Relaxed point defects in BaCu2SnS4 (Ama2)

Each is one defect in a periodic cell, named by the atoms that it adds and removes. Nearby atoms may have rearranged, and its site needn't be the most stable one. Unless it was free, the lattice is the bulk crystal's, which may come from another functional.

One S vacancy (Ba6Cu12S23Sn6, charge -2), loosely relaxed in r2SCAN+rVV10:
47
Lattice="-10.5278 0 0 0 -10.8819 0 0 -5.4409 9.6445" pbc="T T T"
S -0.354 -7.92 1.355
S -4.753 -8.031 1.464
S -9.77 -2.72 1.585
S -6.007 -2.71 1.577
S -7.89 -10.208 1.665
S -2.629 -4.102 1.74
S -2.621 -11.365 1.761
Cu -3.952 -2.2 2.523
Cu -1.306 -2.206 2.522
Sn -7.888 -1.595 2.603
Cu -6.495 -8.782 2.651
Cu -9.256 -8.749 2.668
Sn -2.549 -8.907 2.794
Ba -5.213 -5.466 3.064
Ba -0.053 -5.459 3.083
S -7.895 -4.843 4.744
S -4.51 -2.714 4.737
S -0.76 -2.71 4.739
S -9.813 -8.168 4.778
S -6.013 -8.16 4.774
S -7.905 -12.208 4.957
S -2.648 -6.104 4.958
S -2.692 -9.767 5.318
Cu -9.223 -14.089 5.721
Cu -6.562 -14.1 5.736
Cu -3.967 -7.851 5.83
Cu -1.364 -7.876 5.816
Sn -7.909 -7.059 5.806
Sn -2.635 -3.801 5.825
Ba -10.493 -10.933 6.423
Ba -5.331 -10.943 6.434
S -9.654 -13.677 7.891
S -6.111 -13.674 7.915
S -0.745 -8.116 8.036
S -4.549 -8.134 8.059
S -2.634 -14.993 8.199
S -2.639 -11.599 8.203
S -7.916 -10.283 8.207
S -7.908 -6.712 8.169
Cu -1.156 -13.167 8.904
Cu -4.092 -13.186 8.952
Sn -2.634 -9.295 8.992
Cu -9.239 -8.59 9.03
Cu -6.609 -8.576 9.025
Sn -7.896 -12.606 9.448
Ba -5.211 -16.261 9.562
Ba -0.043 -16.248 9.562

One S vacancy (Ba6Cu12S23Sn6, charge -3, atomic moments summing to 0.7 μB), loosely relaxed in r2SCAN+rVV10:
47
Lattice="-10.5278 0 0 0 -10.8819 0 0 -5.4409 9.6445" pbc="T T T"
S -0.365 -7.864 1.286
S -4.714 -8.012 1.438
S -9.782 -2.733 1.606
S -5.992 -2.724 1.601
S -7.889 -10.188 1.674
S -2.63 -4.121 1.746
S -2.62 -11.358 1.765
Cu -3.936 -2.207 2.534
Cu -1.315 -2.206 2.53
Cu -9.342 -8.819 2.63
Cu -6.44 -8.821 2.63
Sn -7.888 -1.595 2.577
Sn -2.527 -8.893 2.817
Ba -5.237 -5.49 3.112
Ba -0.024 -5.481 3.139
S -9.901 -8.246 4.699
S -5.938 -8.21 4.715
S -7.886 -4.862 4.74
S -4.506 -2.709 4.746
S -0.763 -2.706 4.742
S -7.902 -12.186 4.93
S -2.641 -6.101 4.962
S -2.691 -9.824 5.306
Cu -9.208 -3.212 5.681
Cu -6.569 -3.227 5.719
Cu -3.944 -7.88 5.801
Cu -1.373 -7.9 5.799
Sn -2.634 -3.801 5.831
Sn -7.922 -7.155 5.936
Ba -10.48 -10.911 6.41
Ba -5.357 -10.918 6.425
S -9.646 -13.669 7.854
S -6.116 -13.664 7.902
S -4.544 -8.116 8.047
S -0.755 -8.104 8.031
S -2.637 -15.001 8.197
S -2.653 -11.577 8.175
S -7.92 -10.257 8.219
S -7.907 -6.602 8.446
Cu -1.163 -13.149 8.84
Cu -4.089 -13.183 8.924
Sn -2.641 -9.286 8.995
Cu -9.229 -8.53 9.029
Cu -6.611 -8.526 9.029
Sn -7.905 -12.6 9.434
Ba -5.209 -16.248 9.58
Ba -0.048 -16.227 9.575

One Ba vacancy (Ba5Cu12S24Sn6, charge -2), loosely relaxed in r2SCAN+rVV10:
47
Lattice="-10.5278 0 0 0 -10.8819 0 0 -5.4409 9.6445" pbc="T T T"
S -2.642 -11.555 1.643
S -7.891 -10.194 1.64
S -4.487 -8.165 1.593
S -0.748 -8.105 1.598
S -9.775 -2.778 1.606
S -6.041 -2.723 1.59
S -7.885 -6.762 1.754
S -2.649 -4.146 1.752
Cu -1.293 -2.303 2.547
Sn -7.949 -1.543 2.549
Sn -2.572 -9.327 2.553
Cu -9.242 -8.58 2.593
Cu -6.546 -8.621 2.609
Cu -3.985 -2.266 2.582
Ba -5.264 -5.446 3.094
Ba 0 -5.443 3.129
S -9.748 -8.17 4.798
S -6.006 -8.152 4.793
S -4.506 -2.731 4.79
S -0.777 -2.715 4.78
S -7.895 -12.185 4.949
S -2.629 -6.09 4.922
S -7.89 -4.785 4.911
S -2.631 -9.608 4.956
Cu -9.244 -13.979 5.803
Cu -6.564 -14.001 5.825
Cu -3.954 -7.764 5.811
Cu -1.289 -7.789 5.787
Sn -7.886 -7.035 5.877
Sn -2.628 -3.837 5.882
Ba -5.264 -10.888 6.323
Ba -10.525 -10.889 6.36
S -9.773 -13.649 7.997
S -6.007 -13.581 8.015
S -4.511 -8.187 8.015
S -0.748 -8.132 7.99
S -2.618 -11.564 8.138
S -7.903 -10.205 8.137
S -2.619 -15.083 8.237
S -7.904 -6.714 8.228
Cu -1.251 -13.345 9.04
Cu -3.93 -13.247 9.02
Sn -7.941 -12.494 9.014
Sn -2.582 -9.275 9.011
Cu -6.591 -8.526 9.029
Cu -9.283 -8.418 9.053
Ba -5.267 -5.446 9.544

One Ba vacancy (Ba5Cu12S24Sn6, charge -1, atomic moments summing to 0.9 μB), loosely relaxed in r2SCAN+rVV10:
47
Lattice="-10.5278 0 0 0 -10.8819 0 0 -5.4409 9.6445" pbc="T T T"
S -2.643 -11.553 1.64
S -7.89 -10.198 1.615
S -4.494 -8.177 1.599
S -0.736 -8.115 1.605
S -9.792 -2.765 1.606
S -6.034 -2.704 1.585
S -7.888 -6.767 1.749
S -2.64 -4.132 1.759
Sn -7.951 -1.541 2.546
Sn -2.574 -9.332 2.561
Cu -9.233 -8.604 2.592
Cu -6.558 -8.634 2.608
Cu -3.978 -2.262 2.59
Cu -1.294 -2.28 2.564
Ba -10.525 -5.438 3.126
Ba -5.267 -5.441 3.083
S -9.769 -8.163 4.794
S -6.007 -8.147 4.787
S -4.508 -2.735 4.791
S -0.76 -2.723 4.785
S -7.896 -12.194 4.942
S -2.638 -6.089 4.924
S -7.885 -4.785 4.904
S -2.629 -9.594 4.963
Cu -9.231 -13.994 5.822
Cu -6.563 -14.005 5.828
Cu -3.961 -7.758 5.822
Cu -1.297 -7.771 5.812
Sn -7.891 -7.032 5.861
Sn -2.627 -3.838 5.876
Ba -10.526 -10.896 6.342
Ba -5.262 -10.891 6.307
S -9.775 -13.655 8.007
S -5.994 -13.575 8.014
S -4.526 -8.195 8.02
S -0.74 -8.135 8.004
S -2.618 -11.567 8.15
S -7.902 -10.208 8.132
S -2.607 -15.084 8.228
S -7.917 -6.709 8.212
Cu -1.249 -13.353 9.046
Cu -3.914 -13.252 9.032
Sn -7.932 -12.494 9.012
Sn -2.591 -9.279 9.019
Cu -6.615 -8.522 9.031
Cu -9.274 -8.41 9.057
Ba -5.261 -5.448 9.517

One Sn vacancy (Ba6Cu12S24Sn5, charge -4), loosely relaxed in r2SCAN+rVV10:
47
Lattice="-10.5278 0 0 0 -10.8819 0 0 -5.4409 9.6445" pbc="T T T"
S -9.825 -2.82 1.525
S -5.965 -2.815 1.521
S -2.64 -11.592 1.625
S -4.527 -8.224 1.564
S -0.728 -8.224 1.562
S -7.89 -6.973 1.793
S -2.63 -4.266 1.803
S -7.891 -10.455 1.926
Sn -2.629 -9.333 2.553
Cu -3.965 -2.41 2.589
Cu -1.305 -2.385 2.573
Cu -9.25 -8.851 2.83
Cu -6.546 -8.846 2.833
Sn -7.893 -2.059 2.844
Ba -5.367 -5.577 3.249
Ba -10.424 -5.576 3.252
S -7.895 -4.242 4.424
S -4.494 -13.516 4.813
S -0.775 -13.503 4.797
S -2.636 -9.652 4.919
S -9.723 -8.083 4.875
S -6.06 -8.076 4.877
S -2.626 -6.045 4.913
S -7.902 -11.915 5.074
Cu -3.98 -7.741 5.673
Cu -1.276 -7.747 5.671
Cu -9.223 -13.839 5.825
Cu -6.588 -13.825 5.826
Sn -2.626 -3.785 5.836
Ba -10.477 -10.693 6.28
Ba -5.323 -10.691 6.276
S -9.783 -13.584 8.004
S -6.01 -13.57 8.003
S -4.487 -8.126 7.988
S -0.794 -8.116 7.978
S -2.628 -11.517 8.108
S -7.907 -6.654 8.133
S -2.64 -15.072 8.201
S -7.904 -10.2 8.194
Cu -9.211 -8.425 8.908
Cu -6.613 -8.419 8.913
Cu -3.953 -13.216 9.025
Cu -1.317 -13.22 9.029
Sn -7.9 -12.463 9.064
Sn -2.634 -9.255 9.062
Ba -10.319 -5.467 9.543
Ba -5.48 -5.467 9.531

One Sn vacancy (Ba6Cu12S24Sn5, charge -3, atomic moments summing to 0.8 μB), loosely relaxed in r2SCAN+rVV10:
47
Lattice="-10.5278 0 0 0 -10.8819 0 0 -5.4409 9.6445" pbc="T T T"
S -9.828 -2.804 1.526
S -5.967 -2.795 1.519
S -2.639 -11.585 1.64
S -4.53 -8.216 1.583
S -0.725 -8.23 1.583
S -7.9 -6.957 1.787
S -2.636 -4.243 1.801
S -7.907 -10.455 1.896
Sn -2.63 -9.338 2.568
Cu -3.97 -2.387 2.594
Cu -1.305 -2.372 2.581
Cu -9.252 -8.838 2.828
Cu -6.533 -8.819 2.753
Sn -7.896 -2.066 2.845
Ba -10.431 -5.536 3.234
Ba -5.368 -5.535 3.234
S -7.896 -4.251 4.423
S -4.497 -13.527 4.816
S -0.773 -13.512 4.802
S -6.063 -8.111 4.828
S -2.631 -9.607 4.944
S -9.714 -8.074 4.864
S -2.626 -6.062 4.93
S -7.902 -11.911 5.058
Cu -4.008 -7.76 5.684
Cu -1.257 -7.753 5.697
Cu -9.212 -13.844 5.824
Cu -6.592 -13.834 5.825
Sn -2.625 -3.785 5.838
Ba -10.477 -10.728 6.296
Ba -5.316 -10.742 6.299
S -9.785 -13.584 8.002
S -6.011 -13.579 8.007
S -4.488 -8.133 7.991
S -0.791 -8.122 7.992
S -2.628 -11.52 8.12
S -7.902 -6.696 8.104
S -2.637 -15.063 8.209
S -7.903 -10.208 8.189
Cu -9.202 -8.428 8.924
Cu -6.615 -8.424 8.923
Cu -3.954 -13.213 9.033
Cu -1.311 -13.216 9.044
Sn -7.901 -12.472 9.058
Sn -2.635 -9.26 9.068
Ba -10.347 -5.467 9.527
Ba -5.444 -5.469 9.513

One interstitial S atom (Ba6Cu12S25Sn6, charge -2), loosely relaxed in r2SCAN+rVV10:
49
Lattice="-10.5278 0 0 0 -10.8819 0 0 -5.4409 9.6445" pbc="T T T"
S -5.129 -5.219 0.07
S -4.464 -8.227 1.667
S -0.734 -8.133 1.666
S -9.654 -2.662 1.702
S -5.948 -2.553 1.678
S -2.519 -11.531 1.779
S -7.884 -10.143 1.76
S -7.885 -6.72 1.824
S -2.445 -4.081 1.915
Sn -7.801 -12.364 2.73
Sn -2.582 -9.293 2.706
Cu -9.219 -8.509 2.7
Cu -6.526 -8.496 2.667
Cu -3.881 -2.306 2.664
Cu -1.173 -2.266 2.701
Ba -5.172 -5.397 3.144
Ba -10.436 -5.393 3.162
S -5.969 -8.123 4.848
S -0.666 -13.584 4.9
S -4.423 -13.546 4.877
S -9.747 -8.088 4.9
S -2.498 -6.047 4.92
S -7.841 -4.748 4.964
S -7.833 -12.134 5.107
S -2.594 -9.536 5.085
Cu -6.482 -13.976 5.847
Cu -3.904 -7.632 5.791
Sn -7.833 -6.995 5.916
Sn -2.559 -3.821 5.915
Cu -9.154 -13.989 5.96
Cu -1.26 -7.707 6.016
Ba -10.511 -10.843 6.376
Ba -5.207 -10.814 6.505
S -5.97 -13.665 8.043
S -4.437 -7.915 7.966
S -9.678 -13.591 8.145
S -2.432 -11.642 8.068
S -8.019 -10.151 8.069
S -2.493 -15.159 8.246
S -0.848 -8.232 8.205
S -7.884 -6.749 8.283
Cu -1.326 -13.314 9.112
Sn -7.768 -12.372 9.069
Cu -6.383 -8.714 9.096
Cu -9.25 -8.533 9.125
Cu -4.181 -12.695 9.235
Sn -2.883 -9.448 9.163
Ba -5.195 -16.276 9.614
Ba -10.466 -5.465 9.59

One interstitial S atom (Ba6Cu12S25Sn6, charge -1, atomic moments summing to 0.8 μB), loosely relaxed in r2SCAN+rVV10:
49
Lattice="-10.5278 0 0 0 -10.8819 0 0 -5.4409 9.6445" pbc="T T T"
S -5.14 -5.253 0.003
S -4.468 -8.2 1.674
S -0.714 -8.119 1.663
S -9.673 -2.676 1.682
S -5.944 -2.569 1.681
S -2.531 -11.514 1.781
S -7.884 -10.152 1.756
S -7.892 -6.73 1.85
S -2.469 -4.076 1.913
Sn -7.832 -12.381 2.709
Sn -2.565 -9.267 2.693
Cu -9.217 -8.525 2.722
Cu -6.535 -8.509 2.677
Cu -3.879 -2.291 2.677
Cu -1.18 -2.265 2.696
Ba -10.444 -5.394 3.19
Ba -5.195 -5.39 3.155
S -0.672 -13.578 4.9
S -4.438 -13.544 4.879
S -9.739 -8.095 4.913
S -5.961 -8.134 4.851
S -2.524 -6.03 4.954
S -7.846 -4.768 5.006
S -7.824 -12.163 5.084
S -2.594 -9.532 5.066
Cu -3.908 -7.646 5.799
Cu -6.485 -14.003 5.864
Sn -7.821 -7.019 5.928
Sn -2.573 -3.799 5.919
Cu -9.159 -13.983 5.953
Cu -1.261 -7.701 5.976
Ba -10.496 -10.845 6.345
Ba -5.206 -10.83 6.448
S -5.972 -13.656 8.049
S -4.439 -7.925 7.982
S -9.668 -13.588 8.139
S -2.427 -11.585 8.092
S -8.014 -10.172 8.099
S -0.844 -8.195 8.172
S -2.551 -15.034 8.279
S -7.845 -6.821 8.316
Cu -1.256 -13.241 9.098
Sn -7.766 -12.394 9.103
Cu -6.404 -8.76 9.103
Cu -9.29 -8.567 9.11
Cu -4.069 -12.761 9.194
Sn -2.845 -9.39 9.163
Ba -5.207 -16.27 9.619
Ba -10.481 -5.453 9.571

One interstitial S atom (Ba6Cu12S25Sn6, charge -3, atomic moments summing to 0.7 μB), loosely relaxed in r2SCAN+rVV10:
49
Lattice="-10.5278 0 0 0 -10.8819 0 0 -5.4409 9.6445" pbc="T T T"
S -5.236 -5.308 0.024
S -4.462 -8.207 1.649
S -5.95 -2.574 1.644
S -0.745 -8.139 1.67
S -9.662 -2.67 1.693
S -2.515 -11.538 1.774
S -7.893 -10.151 1.79
S -7.96 -6.711 1.951
S -2.466 -4.117 1.951
Cu -6.535 -8.497 2.647
Cu -3.885 -2.312 2.631
Sn -7.801 -12.392 2.729
Sn -2.594 -9.295 2.702
Cu -9.246 -8.532 2.74
Cu -1.176 -2.282 2.713
Ba -5.22 -5.4 3.143
Ba -10.453 -5.403 3.206
S -4.42 -13.545 4.844
S -5.964 -8.148 4.826
S -0.653 -13.591 4.922
S -9.77 -8.098 4.928
S -2.532 -6.05 4.932
S -7.869 -4.774 5.011
S -7.84 -12.169 5.105
S -2.58 -9.552 5.081
Cu -6.471 -14.026 5.824
Cu -3.906 -7.68 5.786
Sn -7.827 -7.045 5.938
Sn -2.57 -3.812 5.914
Cu -1.272 -7.689 6.026
Cu -9.143 -14.001 6.053
Ba -10.504 -10.852 6.41
Ba -5.211 -10.838 6.494
S -8.02 -10.023 7.932
S -4.497 -7.873 7.949
S -5.898 -13.752 7.986
S -2.426 -11.667 8.034
S -2.455 -15.166 8.238
S -9.58 -13.506 8.223
S -0.851 -8.196 8.21
S -7.9 -6.655 8.291
Cu -6.431 -8.673 9.034
Cu -1.263 -13.299 9.078
Sn -7.566 -12.227 9.133
Cu -9.249 -8.494 9.106
Cu -4.143 -12.745 9.169
Sn -2.895 -9.437 9.151
Ba -5.193 -16.264 9.611
Ba -10.451 -5.418 9.597

One interstitial Ba atom (Ba7Cu12S24Sn6, charge +2), loosely relaxed in r2SCAN+rVV10:
49
Lattice="-10.5278 0 0 0 -10.8819 0 0 -5.4409 9.6445" pbc="T T T"
S -0.637 -8.098 1.52
S -9.856 -2.795 1.533
S -4.493 -8.254 1.626
S -5.991 -2.639 1.618
S -2.635 -11.526 1.707
S -7.861 -10.245 1.701
S -7.924 -6.667 1.782
S -2.569 -4.255 1.786
Sn -2.433 -9.2 2.583
Cu -9.206 -8.593 2.615
Cu -6.657 -8.343 2.605
Cu -3.843 -2.582 2.606
Cu -1.297 -2.295 2.6
Sn -8.052 -1.689 2.583
Ba -5.253 -5.457 3.111
Ba -10.51 -5.451 3.196
Ba -5.236 -10.895 3.475
S -9.786 -8.187 4.795
S -0.704 -2.707 4.789
S -4.462 -13.606 4.862
S -6.041 -8.183 4.852
S -2.658 -6.105 4.933
S -7.836 -4.788 4.926
S -7.826 -12.188 4.973
S -2.658 -9.621 4.975
Cu -9.189 -14.038 5.812
Cu -3.972 -7.806 5.839
Cu -1.303 -7.746 5.785
Sn -2.552 -3.848 5.849
Cu -6.528 -13.996 5.88
Sn -7.937 -7.039 5.851
Ba -10.511 -10.89 6.339
Ba -5.249 -10.893 6.859
S -9.752 -13.635 7.984
S -0.747 -8.13 7.977
S -6.008 -13.585 8.08
S -4.47 -8.186 8.066
S -2.59 -15.011 8.222
S -2.568 -11.543 8.185
S -7.92 -10.222 8.191
S -7.9 -6.791 8.222
Cu -1.233 -13.193 8.993
Cu -9.27 -8.581 9.013
Cu -3.917 -13.218 9.081
Sn -7.942 -12.497 9.076
Sn -2.55 -9.275 9.074
Cu -6.552 -8.568 9.09
Ba -5.249 -5.448 9.262
Ba -10.504 -5.444 9.521

One interstitial Ba atom (Ba7Cu12S24Sn6, charge +1, atomic moments summing to 0.7 μB), loosely relaxed in r2SCAN+rVV10:
49
Lattice="-10.5278 0 0 0 -10.8819 0 0 -5.4409 9.6445" pbc="T T T"
S -9.979 -2.879 1.357
S -4.501 -8.243 1.638
S -0.657 -8.123 1.554
S -5.971 -2.627 1.621
S -2.662 -11.538 1.695
S -7.881 -10.312 1.768
S -7.931 -6.676 1.768
S -2.62 -4.308 1.763
Cu -1.31 -2.316 2.532
Sn -2.473 -9.233 2.588
Cu -9.207 -8.629 2.598
Cu -6.674 -8.372 2.587
Cu -3.841 -2.598 2.601
Sn -8.165 -1.877 2.751
Ba -5.283 -5.438 3.088
Ba -10.504 -5.428 3.154
Ba -5.326 -10.95 3.474
S -0.687 -2.675 4.74
S -9.778 -8.161 4.779
S -6.029 -8.152 4.838
S -4.441 -13.618 4.872
S -2.651 -6.079 4.893
S -7.835 -4.736 4.926
S -2.673 -9.635 4.972
S -7.723 -12.036 5.239
Cu -1.308 -7.732 5.717
Cu -9.165 -13.94 5.785
Cu -3.956 -7.788 5.831
Sn -7.929 -7.006 5.83
Sn -2.512 -3.838 5.845
Cu -6.522 -13.954 5.908
Ba -10.48 -10.863 6.337
Ba -5.202 -10.871 6.898
S -0.778 -8.091 7.899
S -9.743 -13.658 7.993
S -5.978 -13.592 8.119
S -4.452 -8.149 8.064
S -2.574 -15.035 8.22
S -2.52 -11.549 8.202
S -7.887 -10.202 8.216
S -7.89 -6.782 8.2
Cu -9.296 -8.58 8.899
Cu -1.211 -13.223 9.018
Cu -3.884 -13.229 9.098
Sn -7.932 -12.494 9.057
Sn -2.533 -9.258 9.065
Cu -6.543 -8.557 9.121
Ba -5.272 -5.454 9.318
Ba -10.47 -5.469 9.571

One interstitial Cu atom (Ba6Cu13S24Sn6, charge +1), loosely relaxed in r2SCAN+rVV10:
49
Lattice="-10.5278 0 0 0 -10.8819 0 0 -5.4409 9.6445" pbc="T T T"
S -4.574 -8.12 1.556
S -0.756 -8.11 1.552
S -9.806 -2.703 1.601
S -6.067 -2.713 1.582
S -2.658 -11.483 1.72
S -7.93 -10.203 1.695
S -7.929 -6.756 1.768
S -2.664 -4.134 1.765
Cu -4.038 -2.335 2.517
Sn -2.664 -9.162 2.565
Cu -9.269 -8.561 2.621
Cu -6.603 -8.557 2.621
Cu -1.317 -2.322 2.58
Sn -7.931 -1.567 2.62
Ba -5.319 -5.431 3.085
Ba 0 -5.42 3.086
Cu -2.759 -11.946 4.228
S -4.466 -13.556 4.812
S -0.854 -13.563 4.823
S -9.811 -8.138 4.802
S -6.037 -8.137 4.794
S -2.69 -9.735 4.931
S -2.659 -6.15 4.877
S -7.922 -4.746 4.904
S -7.93 -12.184 4.991
Cu -9.276 -13.974 5.811
Cu -6.602 -13.97 5.822
Cu -3.984 -7.762 5.818
Sn -7.92 -7.009 5.825
Cu -1.264 -7.627 5.868
Sn -2.665 -3.936 5.889
Ba -10.505 -10.836 6.371
Ba -5.375 -10.843 6.382
S -9.821 -13.602 8.003
S -6.04 -13.595 8.002
S -4.543 -8.142 8.014
S -0.772 -8.145 8.031
S -2.665 -11.512 8.092
S -7.931 -10.215 8.162
S -7.931 -6.756 8.201
S -2.671 -15.042 8.258
Cu -4.003 -13.151 9.002
Cu -1.33 -13.15 9.002
Sn -7.933 -12.489 9.04
Sn -2.665 -9.268 9.03
Cu -6.588 -8.556 9.033
Cu -9.262 -8.564 9.064
Ba -5.326 -5.429 9.538
Ba -0.004 -5.427 9.545

One interstitial Sn atom (Ba6Cu12S24Sn7, charge +4), loosely relaxed in r2SCAN+rVV10:
49
Lattice="-10.5278 0 0 0 -10.8819 0 0 -5.4409 9.6445" pbc="T T T"
S -2.655 -4.937 1.376
S -4.583 -8.323 1.634
S -0.739 -8.31 1.618
S -9.834 -2.791 1.608
S -6.006 -2.793 1.616
S -2.672 -11.61 1.719
S -7.922 -10.359 1.689
S -7.921 -7.041 1.707
Sn -7.916 -1.687 2.629
Sn -2.654 -9.291 2.665
Cu -9.265 -8.804 2.658
Cu -6.6 -8.796 2.666
Cu -4.274 -1.9 2.728
Cu -1.053 -1.89 2.696
Ba -10.294 -5.629 2.952
Ba -5.535 -5.63 2.955
Sn -2.658 -3.91 3.613
S -2.653 -6.144 4.645
S -0.722 -13.57 4.825
S -9.77 -8.165 4.786
S -6.054 -8.162 4.791
S -4.584 -13.577 4.861
S -7.919 -4.806 4.939
S -7.922 -12.277 4.999
S -2.652 -9.584 5.055
Cu -3.982 -7.73 5.707
Cu -1.307 -7.712 5.69
Cu -6.6 -14.054 5.848
Cu -9.263 -14.074 5.851
Sn -7.913 -7.066 5.87
Ba -10.401 -10.773 6.345
Ba -5.436 -10.776 6.351
Sn -2.643 -13.468 6.515
S -4.562 -8.103 7.936
S -0.748 -8.088 7.916
S -9.843 -13.59 7.98
S -5.995 -13.585 7.978
S -2.667 -11.589 8.127
S -2.658 -15.13 8.192
S -7.924 -10.206 8.233
S -7.912 -6.805 8.238
Sn -7.92 -12.519 8.983
Sn -2.648 -9.06 8.958
Cu -9.31 -8.564 9.043
Cu -3.992 -13.329 9.14
Cu -1.317 -13.296 9.121
Cu -6.544 -8.561 9.052
Ba -10.491 -5.434 9.48
Ba -5.349 -5.443 9.48

One interstitial Sn atom (Ba6Cu12S24Sn7, charge +2), loosely relaxed in r2SCAN+rVV10:
49
Lattice="-10.5278 0 0 0 -10.8819 0 0 -5.4409 9.6445" pbc="T T T"
S -0.599 -8.091 1.478
S -4.45 -8.151 1.577
S -9.834 -2.68 1.596
S -6.013 -2.685 1.591
S -7.879 -10.254 1.673
S -2.692 -11.446 1.769
S -7.816 -6.851 1.843
S -2.603 -4.183 1.793
Sn -2.445 -9.048 2.584
Cu -6.433 -8.752 2.645
Cu -9.179 -8.631 2.635
Cu -3.935 -2.505 2.622
Cu -1.342 -2.256 2.597
Sn -7.952 -1.617 2.635
Ba -5.282 -5.477 3.14
Ba -10.448 -5.421 3.111
Sn -4.828 -11.025 3.413
S -9.809 -8.192 4.782
S -0.731 -2.713 4.786
S -4.493 -13.604 4.872
S -2.748 -9.63 4.928
S -6.015 -8.195 4.865
S -2.63 -6.107 4.904
S -7.866 -4.786 4.931
S -7.839 -12.195 5.009
Cu -9.217 -14.014 5.812
Cu -3.934 -7.79 5.838
Cu -1.265 -7.666 5.836
Sn -7.931 -7.058 5.823
Sn -2.567 -3.858 5.848
Cu -6.565 -14.018 5.883
Ba -10.519 -10.887 6.334
Ba -5.371 -10.851 6.737
S -9.76 -13.619 7.994
S -0.749 -8.166 8.005
S -6.023 -13.593 8.058
S -2.627 -11.524 8.139
S -4.496 -8.145 8.056
S -2.617 -15.015 8.221
S -7.921 -6.792 8.198
S -7.964 -10.236 8.263
Cu -3.955 -13.185 9.02
Cu -1.262 -13.161 8.961
Sn -7.923 -12.516 9.113
Sn -2.609 -9.273 9.059
Cu -9.271 -8.561 9.088
Cu -6.573 -8.556 9.057
Ba -5.297 -5.428 9.331
Ba -10.515 -5.443 9.479

One interstitial Sn atom (Ba6Cu12S24Sn7, charge +3, atomic moments summing to 0.8 μB), loosely relaxed in r2SCAN+rVV10:
49
Lattice="-10.5278 0 0 0 -10.8819 0 0 -5.4409 9.6445" pbc="T T T"
S -2.654 -5.194 1.18
S -4.578 -8.305 1.641
S -0.743 -8.299 1.631
S -9.809 -2.798 1.617
S -6.011 -2.782 1.623
S -2.649 -11.576 1.737
S -7.923 -10.353 1.693
S -7.922 -6.998 1.768
Sn -2.657 -9.277 2.68
Cu -9.259 -8.794 2.68
Cu -6.621 -8.78 2.683
Cu -4.291 -1.865 2.724
Cu -0.982 -1.84 2.71
Sn -7.917 -1.68 2.65
Ba -10.34 -5.619 3.019
Ba -5.5 -5.616 3.02
Sn -2.644 -3.825 3.324
S -2.666 -5.964 4.714
S -9.792 -8.164 4.805
S -6.051 -8.156 4.804
S -4.623 -13.533 4.884
S -0.689 -13.521 4.876
S -7.916 -12.259 5.014
S -2.656 -9.546 5.046
S -7.927 -4.79 4.956
Cu -3.989 -7.639 5.699
Cu -1.351 -7.642 5.654
Cu -9.25 -14.063 5.914
Cu -6.63 -14.029 5.899
Sn -7.921 -7.052 5.863
Ba -10.409 -10.786 6.343
Ba -5.424 -10.789 6.347
Sn -2.654 -13.681 6.39
S -2.659 -11.682 7.929
S -4.541 -8.146 7.937
S -0.751 -8.137 7.912
S -9.841 -13.586 8.044
S -6.014 -13.603 8.034
S -2.658 -15.175 8.231
S -7.912 -10.227 8.244
S -7.913 -6.807 8.238
Sn -2.637 -9.168 8.926
Sn -7.92 -12.526 9.037
Cu -9.274 -8.565 9.045
Cu -3.984 -13.321 9.141
Cu -1.361 -13.309 9.13
Cu -6.538 -8.566 9.058
Ba -10.5 -5.453 9.475
Ba -5.33 -5.46 9.489

One interstitial Sn atom (Ba6Cu12S24Sn7, charge +1, atomic moments summing to 0.6 μB), loosely relaxed in r2SCAN+rVV10:
49
Lattice="-10.5278 0 0 0 -10.8819 0 0 -5.4409 9.6445" pbc="T T T"
S -0.644 -8.101 1.513
S -4.444 -8.03 1.525
S -9.797 -2.73 1.599
S -6.02 -2.725 1.614
S -2.523 -11.496 1.674
S -7.92 -10.235 1.697
S -7.843 -6.794 1.821
S -2.631 -4.123 1.815
Sn -2.535 -9.153 2.506
Cu -9.168 -8.576 2.648
Cu -6.45 -8.643 2.618
Cu -3.903 -2.343 2.597
Cu -1.262 -2.241 2.639
Sn -7.936 -1.621 2.627
Ba -10.494 -5.44 3.12
Ba -5.262 -5.439 3.171
Sn -5.052 -10.901 3.443
S -9.796 -8.191 4.806
S -0.737 -2.745 4.818
S -4.483 -13.603 4.86
S -2.775 -9.647 4.871
S -5.998 -8.191 4.856
S -2.633 -6.146 4.905
S -7.879 -4.798 4.928
S -7.875 -12.231 5.01
Cu -9.218 -14.043 5.813
Cu -1.248 -7.655 5.842
Sn -7.908 -7.062 5.837
Cu -6.544 -14.019 5.863
Cu -3.903 -7.847 5.859
Sn -2.602 -3.893 5.85
Ba -0.017 -10.898 6.305
Ba -5.331 -10.898 6.735
S -9.754 -13.628 7.991
S -0.756 -8.183 8.004
S -6.021 -13.647 8.058
S -2.585 -11.517 8.12
S -4.509 -8.153 8.073
S -2.608 -15.037 8.23
S -7.979 -10.248 8.209
S -7.896 -6.787 8.214
Cu -3.928 -13.186 8.959
Cu -1.258 -13.181 8.96
Sn -7.91 -12.519 9.09
Sn -2.619 -9.275 9.078
Cu -9.261 -8.571 9.076
Cu -6.604 -8.569 9.075
Ba -10.492 -5.449 9.49
Ba -5.256 -5.437 9.515
